Relaxed structures: K(110) on C-ended MoC(0001) (tungsten carbide structure)

The metal film is strained to fit the substrate, and the learned potential PET-MAD placed it. DFT then relaxed the substrate's upper half and the film's two nearest planes, with the rest of the film rigid.

The interface (48 C, 24 K and 48 Mo atoms), relaxed in r2SCAN+rVV10:
120
Lattice="-2.906 10.0666 0 -11.6238 0 0 0 0 31.5937" pbc="T T F"
Mo -8.718 0 5.5
Mo -5.812 0 5.5
Mo -2.906 0 5.5
Mo 0 0 5.5
Mo -10.171 2.517 5.5
Mo -7.265 2.517 5.5
Mo -4.359 2.517 5.5
Mo -1.453 2.517 5.5
Mo -11.624 5.034 5.5
Mo -8.718 5.034 5.5
Mo -5.812 5.034 5.5
Mo -2.906 5.034 5.5
Mo -13.077 7.55 5.5
Mo -10.171 7.55 5.5
Mo -7.265 7.55 5.5
Mo -4.359 7.55 5.5
C -11.624 1.678 6.826
C -8.718 1.678 6.826
C -5.812 1.678 6.826
C -2.906 1.678 6.826
C -10.171 4.194 6.826
C -7.265 4.194 6.826
C -4.359 4.194 6.826
C -1.453 4.194 6.826
C -11.624 6.711 6.826
C -8.718 6.711 6.826
C -5.812 6.711 6.826
C -2.906 6.711 6.826
C -13.077 9.228 6.826
C -10.171 9.228 6.826
C -7.265 9.228 6.826
C -4.359 9.228 6.826
Mo -8.718 0 8.279
Mo -5.812 0 8.279
Mo -2.906 0 8.279
Mo 0 0 8.279
Mo -10.171 2.517 8.279
Mo -7.265 2.517 8.279
Mo -4.359 2.517 8.279
Mo -1.453 2.517 8.279
Mo -11.624 5.033 8.279
Mo -8.718 5.033 8.279
Mo -5.812 5.033 8.279
Mo -2.906 5.033 8.279
Mo -13.077 7.55 8.279
Mo -10.171 7.55 8.279
Mo -7.265 7.55 8.279
Mo -4.359 7.55 8.279
C -11.621 1.682 9.632
C -8.721 1.682 9.638
C -5.813 1.678 9.636
C -2.911 1.678 9.63
C -10.173 4.196 9.637
C -7.267 4.195 9.63
C -4.354 4.194 9.631
C -1.454 4.198 9.63
C -11.622 6.712 9.632
C -8.717 6.715 9.639
C -5.814 6.718 9.626
C -2.908 6.713 9.635
C -13.079 9.228 9.631
C -10.171 9.235 9.631
C -7.267 9.229 9.641
C -4.358 9.23 9.636
Mo -11.622 0.002 11.14
Mo -8.727 0.013 11.15
Mo -4.36 2.516 11.133
Mo -1.455 2.519 11.145
Mo -11.623 5.037 11.146
Mo -8.719 5.037 11.146
Mo -5.802 5.03 11.139
Mo -10.166 7.551 11.143
Mo -4.356 7.556 11.141
Mo -5.808 0.006 11.161
Mo -10.17 2.523 11.165
Mo -7.267 2.514 11.161
Mo -2.907 5.036 11.159
Mo -13.077 7.543 11.15
Mo -7.272 7.554 11.167
Mo -5.815 10.059 11.168
C -11.637 1.682 12.233
C -2.9 1.665 12.228
C -10.184 4.207 12.249
C -7.239 4.2 12.225
C -4.351 4.183 12.243
C -1.449 4.175 12.236
C -11.594 6.718 12.241
C -5.812 6.686 12.213
C -13.077 9.196 12.227
C -10.195 9.239 12.218
C -4.329 9.231 12.247
C -8.714 1.677 12.28
C -5.811 1.674 12.255
C -8.723 6.681 12.265
C -2.925 6.718 12.255
C -7.266 9.222 12.291
K -10.456 0.613 14.44
K -12.97 5.807 14.427
K -4.237 2.427 14.519
K -8.59 3.76 14.456
K -5.415 8.03 14.468
K -9.115 8.395 14.458
K -1.129 2.9 18.442
K -5.514 4.757 18.531
K -8.299 1.281 18.642
K -9.898 6.287 18.637
K -2.575 8.047 18.608
K -6.97 9.682 18.695
K -0.487 0.438 22.356
K -4.846 2.116 22.356
K -9.205 3.794 22.356
K -1.94 5.471 22.356
K -6.299 7.149 22.356
K -10.658 8.827 22.356
K -8.479 1.277 26.105
K -1.214 2.955 26.105
K -5.573 4.632 26.105
K -9.931 6.31 26.105
K -2.667 7.988 26.105
K -7.026 9.666 26.105

The strained film alone (24 K atoms), relaxed in r2SCAN+rVV10:
24
Lattice="-2.906 10.0666 0 -11.6238 0 0 0 0 31.5937" pbc="T T F"
K -11.203 0.72 14.7
K -8.423 3.948 14.74
K -12.815 5.742 14.731
K -5.577 7.45 14.733
K -4.023 2.344 14.767
K -9.687 8.949 14.755
K -8.237 1.295 18.563
K -1.017 2.965 18.555
K -5.372 4.703 18.563
K -9.747 6.311 18.584
K -2.469 8.053 18.559
K -6.836 9.689 18.621
K -0.487 0.438 22.356
K -4.846 2.116 22.356
K -9.205 3.794 22.356
K -1.94 5.471 22.356
K -6.299 7.149 22.356
K -10.658 8.827 22.356
K -8.479 1.277 26.105
K -1.214 2.955 26.105
K -5.573 4.632 26.105
K -9.931 6.31 26.105
K -2.667 7.988 26.105
K -7.026 9.666 26.105

The substrate's slab alone (48 C and 48 Mo atoms), relaxed in r2SCAN+rVV10:
96
Lattice="-2.906 10.0666 0 -11.6238 0 0 0 0 31.5937" pbc="T T F"
Mo -8.718 0 5.5
Mo -5.812 0 5.5
Mo -2.906 0 5.5
Mo 0 0 5.5
Mo -10.171 2.517 5.5
Mo -7.265 2.517 5.5
Mo -4.359 2.517 5.5
Mo -1.453 2.517 5.5
Mo -11.624 5.034 5.5
Mo -8.718 5.034 5.5
Mo -5.812 5.034 5.5
Mo -2.906 5.034 5.5
Mo -13.077 7.55 5.5
Mo -10.171 7.55 5.5
Mo -7.265 7.55 5.5
Mo -4.359 7.55 5.5
C -11.624 1.678 6.826
C -8.718 1.678 6.826
C -5.812 1.678 6.826
C -2.906 1.678 6.826
C -10.171 4.194 6.826
C -7.265 4.194 6.826
C -4.359 4.194 6.826
C -1.453 4.194 6.826
C -11.624 6.711 6.826
C -8.718 6.711 6.826
C -5.812 6.711 6.826
C -2.906 6.711 6.826
C -13.077 9.228 6.826
C -10.171 9.228 6.826
C -7.265 9.228 6.826
C -4.359 9.228 6.826
Mo -8.718 0 8.279
Mo -5.812 0 8.279
Mo -2.906 0 8.279
Mo 0 0 8.279
Mo -10.171 2.517 8.279
Mo -7.265 2.517 8.279
Mo -4.359 2.517 8.279
Mo -1.453 2.517 8.279
Mo -11.624 5.033 8.279
Mo -8.718 5.033 8.279
Mo -5.812 5.033 8.279
Mo -2.906 5.033 8.279
Mo -13.077 7.55 8.279
Mo -10.171 7.55 8.279
Mo -7.265 7.55 8.279
Mo -4.359 7.55 8.279
C -11.623 1.677 9.634
C -8.717 1.677 9.634
C -5.811 1.677 9.634
C -2.905 1.677 9.634
C -10.17 4.193 9.634
C -7.264 4.193 9.634
C -4.358 4.193 9.634
C -1.452 4.193 9.634
C -11.623 6.71 9.634
C -8.717 6.71 9.634
C -5.811 6.71 9.634
C -2.905 6.71 9.634
C -13.076 9.226 9.634
C -10.17 9.226 9.634
C -7.264 9.226 9.634
C -4.358 9.226 9.634
Mo -8.718 0.001 11.15
Mo -5.812 0.001 11.15
Mo -2.906 0.001 11.15
Mo 0 0.001 11.15
Mo -10.171 2.518 11.15
Mo -7.265 2.518 11.15
Mo -4.359 2.518 11.15
Mo -1.453 2.518 11.15
Mo -11.624 5.035 11.15
Mo -8.718 5.035 11.15
Mo -5.812 5.035 11.15
Mo -2.906 5.035 11.15
Mo -13.077 7.551 11.15
Mo -10.171 7.551 11.15
Mo -7.265 7.551 11.15
Mo -4.359 7.551 11.15
C -11.627 1.685 12.231
C -8.721 1.685 12.231
C -5.815 1.685 12.231
C -2.909 1.685 12.231
C -10.174 4.202 12.231
C -7.268 4.202 12.231
C -4.362 4.202 12.231
C -1.456 4.202 12.231
C -11.627 6.718 12.231
C -8.721 6.718 12.231
C -5.815 6.718 12.231
C -2.909 6.718 12.231
C -13.08 9.235 12.231
C -10.174 9.235 12.231
C -7.268 9.235 12.231
C -4.362 9.235 12.231

The strained film alone (24 K atoms), relaxed in r2SCAN+rVV10:
24
Lattice="-2.906 10.0666 0 -11.6238 0 0 0 0 31.5937" pbc="T T F"
K -11.65 0.874 14.507
K -4.386 2.552 14.507
K -8.744 4.23 14.507
K -13.103 5.908 14.507
K -5.838 7.585 14.507
K -10.197 9.263 14.507
K -3.659 0.042 18.353
K -8.018 1.72 18.353
K -12.377 3.397 18.353
K -5.112 5.075 18.353
K -9.471 6.753 18.353
K -13.83 8.431 18.353
K -11.651 0.879 22.053
K -4.386 2.556 22.053
K -8.745 4.234 22.053
K -13.104 5.912 22.053
K -5.839 7.59 22.053
K -10.198 9.268 22.053
K -3.66 0.04 25.802
K -8.019 1.718 25.802
K -12.378 3.395 25.802
K -5.113 5.073 25.802
K -9.472 6.751 25.802
K -13.831 8.429 25.802
